Relaxed structures: BeCN2

In BeCN2, one N atom in 24 was replaced by Ge or As. All runs used one cell of 48 atoms, in which the atoms and the lattice relaxed.

Ge substituting for N in BeCN2 (I-42d), 1 in 24, spin-polarized, relaxed in HSE06:
48
Lattice="-7.9234 0.1186 0.0426 0.1181 -7.9329 0.0712 -4.0632 3.9541 7.5679" pbc="T T T"
N -1.451 -4.534 0.585
Be -7.765 -1.533 0.624
Be -0.302 -5.97 0.688
Ge -6.456 -3.289 0.702
C -3.467 -1.956 0.683
N -1.465 -7.283 0.778
C -4.371 -5.942 0.768
N -6.438 -0.329 0.838
N -3.438 -2.458 1.795
C -2.013 0.532 1.836
Be -1.988 -3.547 1.931
N -4.397 -5.659 1.956
N -8.673 -2.117 2.023
C -5.971 -0.423 1.961
N -7.278 -5.592 2.153
Be -5.686 -4.582 2.24
N -2.447 0.508 2.967
N -5.538 -0.62 3.088
Be -4.37 -2.024 3.218
C -8.517 -1.824 3.194
C -7.266 -5.953 3.311
Be -3.397 -6.038 3.276
N -2.307 -4.56 3.334
N -5.348 -3.491 3.52
Be -9.921 -0.358 4.333
N -8.515 -1.499 4.366
N -7.226 1.649 4.405
C -9.819 -4.373 4.523
Be -5.915 0.404 4.491
C -5.925 -3.423 4.587
N -3.367 -1.554 4.561
N -4.477 1.499 4.595
N -9.391 0.734 5.507
N -9.407 -4.422 5.671
N -6.491 -3.291 5.654
C -3.426 -1.977 5.704
C -4.566 2.077 5.661
Be -8.306 2.151 5.682
Be -7.566 -1.897 5.751
N -6.375 -0.542 5.874
C -9.77 0.587 6.634
N -4.757 2.639 6.723
N -11.31 -2.294 6.883
Be -6.022 -4.27 6.994
Be -9.907 -3.43 7.041
C -5.942 -0.509 7.012
N -7.459 2.502 7.144
N -8.516 -2.298 7.166

Ge substituting for N in BeCN2 (I-42d), 1 in 24, spin-polarized, relaxed in PBEsol:
48
Lattice="-7.831 0.1268 0.0423 0.1263 -7.8471 0.0743 -4.0199 3.9138 7.6341" pbc="T T T"
N -1.427 -4.466 0.597
Be -7.674 -1.488 0.631
Be -0.291 -5.896 0.695
Ge -6.378 -3.253 0.729
C -3.451 -1.935 0.688
N -1.453 -7.208 0.779
C -4.286 -5.873 0.77
N -6.342 -0.315 0.832
N -3.406 -2.421 1.819
Be -1.959 -3.495 1.948
C -1.985 0.508 1.852
N -4.318 -5.613 1.972
N -8.56 -2.055 2.032
C -5.895 -0.394 1.977
N -7.19 -5.546 2.169
Be -5.625 -4.557 2.264
N -2.396 0.492 3.004
N -5.486 -0.603 3.12
Be -4.326 -2.004 3.244
C -8.395 -1.784 3.22
Be -3.331 -5.967 3.305
C -7.196 -5.889 3.344
N -2.254 -4.494 3.355
N -5.293 -3.473 3.54
N -8.401 -1.485 4.409
Be -9.8 -0.351 4.378
Be -5.844 0.41 4.526
N -7.161 1.648 4.452
C -9.695 -4.292 4.561
C -5.855 -3.405 4.627
N -3.34 -1.552 4.598
N -4.413 1.498 4.619
N -9.307 0.723 5.571
N -9.307 -4.353 5.727
N -6.406 -3.256 5.71
Be -8.231 2.132 5.736
C -4.495 2.062 5.704
C -3.403 -1.956 5.757
Be -7.47 -1.863 5.802
N -6.28 -0.517 5.921
C -9.667 0.571 6.718
N -4.696 2.607 6.784
N -11.182 -2.245 6.955
Be -5.954 -4.22 7.056
Be -9.785 -3.376 7.101
C -5.863 -0.475 7.074
N -8.399 -2.249 7.219
N -7.39 2.47 7.2

Ge substituting for N in BeCN2 (I-42d), 1 in 24, spin-polarized, relaxed in r2SCAN:
48
Lattice="-7.8798 0.1168 0.0428 0.1162 -7.8949 0.0742 -4.0402 3.9321 7.6101" pbc="T T T"
N -1.456 -4.502 0.592
Be -7.714 -1.524 0.629
Be -0.312 -5.939 0.694
Ge -6.41 -3.283 0.708
C -3.462 -1.945 0.688
N -1.472 -7.255 0.783
C -4.328 -5.918 0.773
N -6.389 -0.324 0.837
N -3.427 -2.437 1.809
C -2.002 0.513 1.846
Be -1.978 -3.523 1.944
N -4.362 -5.647 1.966
N -8.616 -2.094 2.033
C -5.935 -0.41 1.971
N -7.251 -5.578 2.165
Be -5.661 -4.577 2.254
N -2.422 0.492 2.987
N -5.518 -0.613 3.107
Be -4.352 -2.017 3.238
C -8.452 -1.816 3.212
Be -3.368 -6.011 3.296
C -7.248 -5.928 3.331
N -2.283 -4.53 3.352
N -5.321 -3.493 3.538
N -8.456 -1.504 4.392
Be -9.863 -0.364 4.362
N -7.198 1.651 4.43
C -9.766 -4.338 4.549
Be -5.882 0.407 4.515
C -5.891 -3.424 4.614
N -3.357 -1.558 4.589
N -4.441 1.497 4.615
N -9.354 0.721 5.545
N -9.369 -4.395 5.706
N -6.448 -3.285 5.689
C -3.422 -1.971 5.739
Be -8.273 2.135 5.715
C -4.526 2.066 5.69
Be -7.517 -1.889 5.784
N -6.33 -0.529 5.905
C -9.721 0.566 6.681
N -4.721 2.615 6.763
N -11.26 -2.279 6.927
Be -5.992 -4.258 7.035
Be -9.853 -3.41 7.082
C -5.911 -0.492 7.052
N -8.457 -2.282 7.206
N -7.428 2.48 7.182

Ge substituting for N in BeCN2 (I-42d), 1 in 24, spin-polarized, relaxed in r2SCAN+rVV10:
48
Lattice="-7.8206 0.1164 0.0445 0.1156 -7.8461 0.0752 -4.0116 3.907 7.6262" pbc="T T T"
N -1.451 -4.467 0.595
Be -7.649 -1.509 0.632
Be -0.317 -5.9 0.697
Ge -6.352 -3.267 0.714
C -3.446 -1.933 0.691
N -1.47 -7.216 0.783
C -4.283 -5.882 0.774
N -6.333 -0.31 0.84
N -3.408 -2.417 1.816
C -1.986 0.498 1.85
Be -1.962 -3.495 1.949
N -4.321 -5.624 1.97
N -8.542 -2.071 2.038
C -5.89 -0.395 1.978
N -7.206 -5.551 2.173
Be -5.624 -4.562 2.261
N -2.394 0.479 2.996
N -5.486 -0.605 3.117
Be -4.327 -2.006 3.245
C -8.376 -1.804 3.219
Be -3.333 -5.975 3.304
C -7.207 -5.892 3.342
N -2.256 -4.495 3.357
N -5.288 -3.483 3.544
N -8.386 -1.504 4.402
Be -9.788 -0.371 4.373
N -7.152 1.649 4.442
Be -5.838 0.409 4.524
C -9.693 -4.301 4.561
C -5.85 -3.414 4.624
N -3.341 -1.557 4.599
N -4.398 1.49 4.623
N -9.293 0.709 5.56
N -9.309 -4.361 5.723
N -6.396 -3.269 5.704
Be -8.221 2.122 5.729
C -4.481 2.053 5.702
C -3.41 -1.96 5.753
Be -7.457 -1.875 5.798
N -6.276 -0.517 5.918
C -9.65 0.546 6.698
N -4.679 2.595 6.777
N -11.187 -2.259 6.946
Be -5.95 -4.235 7.05
Be -9.781 -3.382 7.099
C -5.868 -0.477 7.068
N -8.388 -2.259 7.22
N -7.382 2.458 7.198

As substituting for N in BeCN2 (I-42d), 1 in 24, relaxed in r2SCAN+rVV10:
48
Lattice="-7.8219 0.0986 0.0594 0.0982 -7.859 0.0845 -4.0182 3.8958 7.6143" pbc="T T T"
N -1.514 -4.502 0.616
As -6.433 -3.342 0.641
Be -0.329 -5.907 0.699
C -3.434 -1.941 0.711
Be -7.64 -1.51 0.663
N -1.476 -7.241 0.808
C -4.308 -5.887 0.774
N -6.346 -0.314 0.851
N -3.394 -2.421 1.836
C -1.984 0.497 1.864
N -4.355 -5.612 1.967
Be -1.981 -3.515 1.96
C -5.893 -0.408 1.982
N -8.515 -2.12 2.051
N -7.215 -5.556 2.198
Be -5.668 -4.57 2.254
N -2.398 0.488 3.008
N -5.482 -0.614 3.118
Be -4.334 -2.012 3.243
C -8.373 -1.834 3.231
Be -3.361 -5.978 3.304
C -7.218 -5.919 3.362
N -2.281 -4.508 3.368
N -5.335 -3.475 3.52
N -8.403 -1.527 4.41
Be -9.804 -0.38 4.413
N -7.144 1.621 4.444
Be -5.835 0.383 4.527
C -9.71 -4.342 4.583
C -5.877 -3.432 4.613
N -3.353 -1.558 4.604
N -4.403 1.485 4.615
N -9.259 0.686 5.601
N -9.319 -4.41 5.741
N -6.407 -3.309 5.703
C -3.431 -1.994 5.746
C -4.48 2.036 5.699
Be -8.21 2.078 5.741
Be -7.47 -1.905 5.797
N -6.287 -0.55 5.91
C -9.666 0.552 6.732
N -4.672 2.566 6.781
N -11.23 -2.347 6.939
Be -6.063 3.588 6.976
Be -9.815 -3.428 7.102
C -5.907 -0.512 7.071
N -8.417 -2.285 7.212
N -7.375 2.436 7.205
